Relaxed crystal structures

K2Ca6Si4O15 (P2/c), relaxed in r2SCAN:
{"group": "P2/c", "cell": {"a": 7.381, "b": 5.545, "c": 17.155, "beta": 90.32}, "sites": [["K", "4g", 0.0265, 0.2475, 0.417], ["Ca", "2e", 0, 0.7035, 0.25], ["Ca", "2f", 0.5, 0.6505, 0.25], ["Ca", "4g", 0.2454, 0.261, 0.5908], ["Ca", "4g", 0.4899, 0.2341, 0.4194], ["Si", "4g", 0.2241, 0.2115, 0.2369], ["Si", "4g", 0.2673, 0.2492, 0.9341], ["O", "2e", 0, 0.2575, 0.25], ["O", "4g", 0.0726, 0.252, 0.8876], ["O", "4g", 0.2463, 0.0718, 0.7155], ["O", "4g", 0.275, 0.0257, 0.9979], ["O", "4g", 0.2733, 0.3906, 0.1646], ["O", "4g", 0.2935, 0.4937, 0.9867], ["O", "4g", 0.3224, 0.3141, 0.313], ["O", "4g", 0.4473, 0.2074, 0.8806]]}

K3LiSi4 (Pnma), relaxed in r2SCAN:
{"group": "Pnma", "cell": {"a": 7.429, "b": 10.848, "c": 11.833}, "sites": [["K", "4c", 0.2562, 0.25, 0.7003], ["K", "8d", 0.253, 0.9568, 0.9133], ["Li", "4c", 0.5037, 0.25, 0.2599], ["Si", "4c", 0.4134, 0.25, -0.0084], ["Si", "4c", 0.0892, 0.25, 0.0012], ["Si", "8d", 0.2633, 0.135, 0.1361]]}

K3LiSi4 (Pnma), relaxed in r2SCAN:
{"group": "Pnma", "cell": {"a": 7.637, "b": 9.717, "c": 12.278}, "sites": [["K", "4c", 0.1532, 0.25, 0.4005], ["K", "8d", 0.1557, 0.0541, 0.6933], ["Li", "4a", 0, 0, 0], ["Si", "4c", 0.0124, 0.25, 0.9161], ["Si", "4c", 0.1389, 0.25, 0.0983], ["Si", "8d", 0.2161, 0.6285, 0.4507]]}

KSiH3 (Pnma), relaxed in r2SCAN:
{"group": "Pnma", "cell": {"a": 8.76, "b": 5.343, "c": 6.832}, "sites": [["K", "4c", 0.188, 0.25, 0.1529], ["Si", "4c", 0.0463, 0.25, 0.6532], ["H", "4c", 0.8745, 0.25, 0.695], ["H", "8d", 0.0795, 0.0408, 0.8033]]}

KNaSi2 (I41/acd), relaxed in r2SCAN:
{"group": "I4_1/acd", "origin": 2, "cell": {"a": 10.383, "c": 15.918}, "sites": [["K", "16e", 0.1441, 0, 0.25], ["Na", "16f", 0.126, 0.376, 0.125], ["Si", "32g", 0.9359, 0.3482, 0.428]]}

K3LiSi4 (P21/c), relaxed in r2SCAN:
{"group": "P2_1/n", "cell": {"a": 11.554, "b": 7.328, "c": 11.438, "beta": 87.78}, "sites": [["K", "4e", 0.7095, 0.2566, 0.3276], ["K", "4e", 0.8964, 0.2533, 0.9677], ["K", "4e", 0.9372, 0.2518, 0.5655], ["Li", "4e", 0.2618, 0.5041, 0.2506], ["Si", "4e", 0.9826, 0.4167, 0.2383], ["Si", "4e", 0.9932, 0.0877, 0.2388], ["Si", "4e", 0.137, 0.2653, 0.1316], ["Si", "4e", 0.1257, 0.266, 0.3485]]}

K4Na3LiSi8 (P21/c), relaxed in r2SCAN:
{"group": "P2_1/n", "cell": {"a": 11.852, "b": 7.565, "c": 9.935, "beta": 84.24}, "sites": [["K", "4e", 0.3926, 0.1547, 0.2415], ["K", "4e", 0.6953, 0.1625, 0.0558], ["Na", "4e", 0.6856, 0.1575, 0.4456], ["Na", "2a", 0, 0, 0], ["Li", "2d", 0, 0, 0.5], ["Si", "4e", 0.904, 0.0294, 0.2667], ["Si", "4e", 0.0959, 0.1555, 0.2487], ["Si", "4e", 0.4411, 0.1855, 0.6572], ["Si", "4e", 0.444, 0.2094, 0.8938]]}

K5Na2LiSi8 (P21), relaxed in r2SCAN:
{"group": "P2_1", "cell": {"a": 12.03, "b": 7.633, "c": 10.033, "beta": 87.09}, "sites": [["K", "2a", 0.15, 0.1547, 0.9818], ["K", "2a", 0.3597, 0.8453, 0.503], ["K", "2a", 0.4477, 0.1562, 0.8053], ["K", "2a", 0.0618, 0.8312, 0.675], ["K", "2a", 0.0586, 0.8411, 0.2889], ["Na", "2a", 0.4378, 0.1509, 0.1971], ["Na", "2a", 0.7472, -0.0015, 0.7666], ["Li", "2a", 0.7388, 0.9958, 0.2659], ["Si", "2a", 0.6516, 0.0258, 0.0277], ["Si", "2a", 0.833, 0.9719, 0.4992], ["Si", "2a", 0.8403, 0.1497, 0.0255], ["Si", "2a", 0.6463, 0.8452, 0.5105], ["Si", "2a", 0.2008, 0.1929, 0.389], ["Si", "2a", 0.3095, 0.8079, 0.0778], ["Si", "2a", 0.2048, 0.2082, 0.6239], ["Si", "2a", 0.3104, 0.7857, 0.8434]]}

K5Na2LiSi8 (Pbca), relaxed in r2SCAN:
{"group": "Pbca", "cell": {"a": 12.112, "b": 12.405, "c": 12.199}, "sites": [["Li", "4a", 0, 0, 0], ["K", "4b", 0, 0, 0.5], ["Na", "8c", 0.9644, 0.2597, 0.308], ["K", "8c", 0.3118, 0.9533, 0.271], ["K", "8c", 0.2787, 0.3133, 0.9541], ["Si", "8c", 0.2044, 0.1993, 0.1929], ["Si", "8c", 0.1993, 0.0703, 0.0503], ["Si", "8c", 0.0538, 0.2042, 0.0654], ["Si", "8c", 0.0684, 0.0582, 0.2005]]}

K5Na2LiSi8 (P212121), relaxed in r2SCAN:
{"group": "P2_12_12_1", "cell": {"a": 12.174, "b": 12.159, "c": 12.29}, "sites": [["Li", "4a", -0.0108, 0.0011, 0.0061], ["K", "4a", -0.0027, 0.0089, 0.4895], ["Na", "4a", 0.9638, 0.2814, 0.3071], ["K", "4a", 0.0466, 0.7294, 0.6898], ["K", "4a", 0.3096, 0.9574, 0.2733], ["Na", "4a", 0.6897, 0.0397, 0.7324], ["K", "4a", 0.2649, 0.3115, 0.9526], ["K", "4a", 0.7162, 0.6872, 0.0445], ["Si", "4a", 0.1831, 0.2045, 0.2057], ["Si", "4a", 0.7864, 0.8022, 0.8116], ["Si", "4a", 0.1885, 0.0742, 0.0604], ["Si", "4a", 0.7902, 0.9357, 0.9531], ["Si", "4a", 0.0395, 0.2057, 0.0739], ["Si", "4a", 0.9374, 0.8018, 0.9352], ["Si", "4a", 0.053, 0.0556, 0.2054], ["Si", "4a", 0.9188, 0.9484, 0.801]]}
